Relaxed structures: Fm-3m Au(111) on F-43m AlP(110)

20 cells of Au(111) on 7 of AlP(110), with [01-1] along [1-1-4]; the film is strained by +1.5% and −0.6% in the plane and −0.7% along its normal. The learned potential PET-MAD placed the film on the substrate, for up to three pairs of terminations. DFT then relaxed up to 6 Å on each side of the interface, with the rest of the substrate held and the rest of the film rigid, and the same atoms of each slab alone.

The interface (Al70Au100P70), relaxed in r2SCAN+rVV10:
240
Lattice="3.8633 10.9272 0 -11.59 5.4636 0 0 0 43.2" pbc="T T F"
P -0.005 1.223 6.975
P -7.732 6.686 6.975
P -3.868 6.686 6.975
P -0.005 6.686 6.975
P -7.732 12.15 6.975
P -3.868 12.15 6.975
P -0.005 12.15 6.975
Al -1.936 2.326 7.583
Al -9.663 7.79 7.583
Al -5.799 7.79 7.583
Al -1.936 7.79 7.583
Al 1.927 7.79 7.583
Al -5.799 13.253 7.583
Al -1.936 13.253 7.583
Al -0.001 0.003 8.997
Al -7.728 5.466 8.997
Al -3.864 5.466 8.997
Al -0.001 5.466 8.997
Al -7.728 10.93 8.997
Al -3.864 10.93 8.997
Al -0.001 10.93 8.997
P -5.797 4.099 9.092
P -1.934 4.099 9.092
P -9.66 9.562 9.092
P -5.797 9.562 9.092
P -1.934 9.562 9.092
P 1.93 9.562 9.092
P -5.797 15.026 9.092
P 0 1.342 10.99
Al -1.93 2.717 11.029
P -7.727 6.805 10.99
P -3.863 6.805 10.99
P 0 6.805 10.99
Al -9.657 8.18 11.029
Al -5.794 8.18 11.029
Al -1.93 8.181 11.029
Al 1.933 8.181 11.029
P -7.727 12.269 10.99
P -3.863 12.269 10.99
P 0 12.269 10.99
Al -5.794 13.644 11.029
Al -1.93 13.644 11.029
Al 0 0 12.937
P -5.795 4.098 12.937
P -1.932 4.098 12.937
Al -7.727 5.464 12.937
Al -3.863 5.464 12.937
Al 0 5.464 12.937
P -9.658 9.561 12.937
P -5.795 9.561 12.937
P -1.932 9.561 12.937
P 1.932 9.561 12.937
Al -7.727 10.927 12.937
Al -3.863 10.927 12.937
Al 0 10.927 12.937
P -5.795 15.025 12.937
P 0 1.366 14.869
Al -5.795 2.732 14.869
Al -1.932 2.732 14.869
P -7.727 6.829 14.869
P -3.863 6.829 14.869
P 0 6.83 14.869
Al -9.658 8.195 14.869
Al -5.795 8.195 14.869
Al -1.932 8.195 14.869
Al 1.932 8.195 14.869
P -7.727 12.293 14.869
P -3.863 12.293 14.869
P 0 12.293 14.869
Al -5.795 13.659 14.869
Al 0 0 16.8
P -5.795 4.098 16.8
P -1.932 4.098 16.8
Al -7.727 5.464 16.8
Al -3.863 5.464 16.8
Al 0 5.464 16.8
P -9.658 9.561 16.8
P -5.795 9.561 16.8
P -1.932 9.561 16.8
P 1.932 9.561 16.8
Al -7.727 10.927 16.8
Al -3.863 10.927 16.8
Al 0 10.927 16.8
P -5.795 15.025 16.8
P 0 1.366 18.732
Al -5.795 2.732 18.732
Al -1.932 2.732 18.732
P -7.727 6.829 18.732
P -3.863 6.829 18.732
P 0 6.83 18.732
Al -9.658 8.195 18.732
Al -5.795 8.195 18.732
Al -1.932 8.195 18.732
Al 1.932 8.195 18.732
P -7.727 12.293 18.732
P -3.863 12.293 18.732
P 0 12.293 18.732
Al -5.795 13.659 18.732
P -5.788 4.125 20.635
Al -3.877 10.892 20.627
Al 0 0.003 20.672
P -1.927 4.088 20.672
Al -7.724 5.477 20.677
Al -3.85 5.468 20.671
Al 0.001 5.453 20.663
P -9.663 9.546 20.679
P -5.81 9.538 20.676
P -1.939 9.55 20.669
P 1.935 9.567 20.664
Al -7.731 10.912 20.662
Al -0.007 10.919 20.671
P -5.79 15.047 20.653
P -3.86 12.313 22.49
Al -1.935 13.644 22.512
P 0.008 1.335 22.635
Al -1.914 2.689 22.589
P -7.737 6.819 22.639
P -3.891 6.816 22.618
P -0.009 6.87 22.558
Al -9.662 8.165 22.616
Al -5.814 8.18 22.624
Al -1.957 8.179 22.607
Al 1.942 8.166 22.57
P -7.695 12.314 22.564
P -0.001 12.313 22.592
Al -5.773 13.659 22.558
P -1.915 4.137 24.433
Al 0.007 5.489 24.446
P -9.609 9.679 24.402
P -5.87 4.046 24.465
Al -3.909 5.417 24.522
P 1.914 9.535 24.481
P -5.703 9.611 24.504
P -1.922 9.606 24.476
Al 0.04 10.946 24.507
Al -7.672 11.034 24.543
Al -3.797 11.05 24.46
P -5.82 14.955 24.54
Al -7.759 5.497 24.605
Al 3.836 10.92 24.595
Au -2.9 13.195 25.878
Au -5.926 12.959 26.089
Au -5.036 8.025 26.257
Au -7.951 7.255 26.538
Au -10.973 6.868 26.622
Au -2.031 8.601 26.645
Au 1.001 8.821 26.627
Au 1.717 11.898 26.554
Au -1.325 3.67 26.718
Au -8.632 12.254 26.657
Au -4.143 3.081 26.807
Au -5.912 5.346 26.783
Au -3.142 6.03 26.808
Au -0.095 6.283 26.779
Au -9.744 9.385 26.764
Au -0.936 11.275 26.841
Au -8.789 4.586 26.906
Au -6.777 10.186 26.869
Au -7.871 15.09 26.937
Au -3.967 10.983 26.981
Au -0.41 8.031 29.048
Au -0.479 0.393 29.149
Au -2.402 2.55 29.125
Au 0.469 3.106 29.066
Au -7.17 4.234 29.126
Au -1.43 5.301 29.129
Au 1.525 5.775 29.104
Au -9.172 6.402 29.111
Au -6.2 6.978 29.088
Au -3.288 7.561 29.12
Au -8.152 9.058 29.103
Au -5.205 9.645 29.133
Au -2.325 10.233 29.134
Au 0.581 10.71 29.13
Au -7.147 11.835 29.117
Au -1.457 12.953 29.149
Au -4.303 4.758 29.151
Au 2.446 8.474 29.152
Au -4.321 12.519 29.178
Au -6.257 14.556 29.159
Au -0.775 2.031 31.475
Au -5.604 3.67 31.475
Au -2.706 4.216 31.475
Au 0.191 4.763 31.475
Au -10.433 5.309 31.475
Au -7.536 5.856 31.475
Au -4.638 6.402 31.475
Au -1.741 6.948 31.475
Au 1.157 7.495 31.475
Au -9.467 8.041 31.475
Au -6.57 8.587 31.475
Au -3.672 9.134 31.475
Au -0.775 9.68 31.475
Au 2.123 10.226 31.475
Au -8.501 10.773 31.475
Au -5.604 11.319 31.475
Au -2.706 11.866 31.475
Au 0.191 12.412 31.475
Au -7.535 13.505 31.475
Au -4.638 14.051 31.475
Au -3.997 3.124 33.829
Au -1.099 3.671 33.829
Au -8.826 4.763 33.829
Au -5.928 5.31 33.829
Au -3.031 5.856 33.829
Au -0.133 6.402 33.829
Au -10.758 6.949 33.829
Au -7.86 7.495 33.829
Au -4.963 8.041 33.829
Au -2.065 8.588 33.829
Au 0.832 9.134 33.829
Au -9.792 9.68 33.829
Au -6.894 10.227 33.829
Au -3.997 10.773 33.829
Au -1.099 11.319 33.829
Au 1.798 11.866 33.829
Au -8.826 12.412 33.829
Au -5.928 12.959 33.829
Au -3.031 13.505 33.829
Au -7.86 15.144 33.829
Au -0.457 0.397 36.237
Au -2.388 2.582 36.237
Au 0.509 3.128 36.237
Au -7.218 4.221 36.237
Au -4.32 4.767 36.237
Au -1.423 5.314 36.237
Au 1.475 5.86 36.237
Au -9.149 6.406 36.237
Au -6.252 6.953 36.237
Au -3.354 7.499 36.237
Au -0.457 8.046 36.237
Au 2.441 8.592 36.237
Au -8.183 9.138 36.237
Au -5.286 9.685 36.237
Au -2.388 10.231 36.237
Au 0.509 10.777 36.237
Au -7.218 11.87 36.237
Au -4.32 12.416 36.237
Au -1.422 12.963 36.237
Au -6.252 14.602 36.237

The strained slab of Fm-3m Au(111) alone (Au100), relaxed in r2SCAN+rVV10:
100
Lattice="3.8633 10.9272 0 -11.59 5.4636 0 0 0 23.04" pbc="T T F"
Au -3.973 3.063 6.828
Au -1.076 3.609 6.828
Au -8.803 4.7 6.829
Au -5.906 5.247 6.828
Au -3.008 5.795 6.829
Au -0.111 6.34 6.828
Au -10.735 6.886 6.828
Au -7.838 7.432 6.828
Au -4.94 7.979 6.829
Au -2.042 8.526 6.829
Au 0.855 9.072 6.828
Au -9.77 9.618 6.828
Au -6.872 10.164 6.829
Au -3.974 10.711 6.829
Au -1.076 11.258 6.829
Au 1.821 11.804 6.828
Au -8.804 12.349 6.829
Au -5.906 12.895 6.829
Au -3.008 13.443 6.829
Au -7.838 15.081 6.829
Au -0.443 0.357 9.191
Au -2.375 2.543 9.191
Au 0.523 3.088 9.191
Au -7.204 4.182 9.191
Au -4.306 4.729 9.191
Au -1.409 5.274 9.191
Au 1.488 5.82 9.191
Au -9.136 6.366 9.191
Au -6.238 6.913 9.191
Au -3.34 7.46 9.191
Au -0.442 8.006 9.191
Au 2.455 8.552 9.191
Au -8.17 9.098 9.191
Au -5.272 9.645 9.191
Au -2.374 10.191 9.191
Au 0.523 10.738 9.191
Au -7.204 11.83 9.191
Au -4.306 12.377 9.191
Au -1.408 12.924 9.191
Au -6.238 14.562 9.191
Au -0.778 2.02 11.527
Au -5.607 3.659 11.527
Au -2.709 4.205 11.527
Au 0.188 4.752 11.527
Au -10.436 5.298 11.527
Au -7.538 5.844 11.527
Au -4.641 6.391 11.527
Au -1.744 6.937 11.527
Au 1.154 7.483 11.527
Au -9.47 8.03 11.527
Au -6.573 8.576 11.527
Au -3.675 9.123 11.527
Au -0.778 9.669 11.527
Au 2.12 10.215 11.527
Au -8.504 10.762 11.527
Au -5.607 11.308 11.527
Au -2.709 11.854 11.527
Au 0.188 12.401 11.527
Au -7.539 13.493 11.527
Au -4.641 14.04 11.527
Au -4 3.113 13.88
Au -1.102 3.659 13.88
Au -8.829 4.752 13.88
Au -5.931 5.298 13.88
Au -3.034 5.845 13.88
Au -0.136 6.391 13.88
Au -10.761 6.937 13.88
Au -7.863 7.484 13.88
Au -4.966 8.03 13.88
Au -2.068 8.576 13.88
Au 0.829 9.123 13.88
Au -9.795 9.669 13.88
Au -6.897 10.216 13.88
Au -4 10.762 13.88
Au -1.102 11.308 13.88
Au 1.795 11.855 13.88
Au -8.829 12.401 13.88
Au -5.931 12.947 13.88
Au -3.034 13.494 13.88
Au -7.863 15.133 13.88
Au -0.46 0.385 16.289
Au -2.391 2.571 16.289
Au 0.506 3.117 16.289
Au -7.221 4.21 16.289
Au -4.323 4.756 16.289
Au -1.426 5.303 16.289
Au 1.472 5.849 16.289
Au -9.152 6.395 16.289
Au -6.255 6.942 16.289
Au -3.357 7.488 16.289
Au -0.46 8.034 16.289
Au 2.438 8.581 16.289
Au -8.186 9.127 16.289
Au -5.289 9.673 16.289
Au -2.391 10.22 16.289
Au 0.506 10.766 16.289
Au -7.22 11.859 16.289
Au -4.323 12.405 16.289
Au -1.426 12.952 16.289
Au -6.255 14.591 16.289
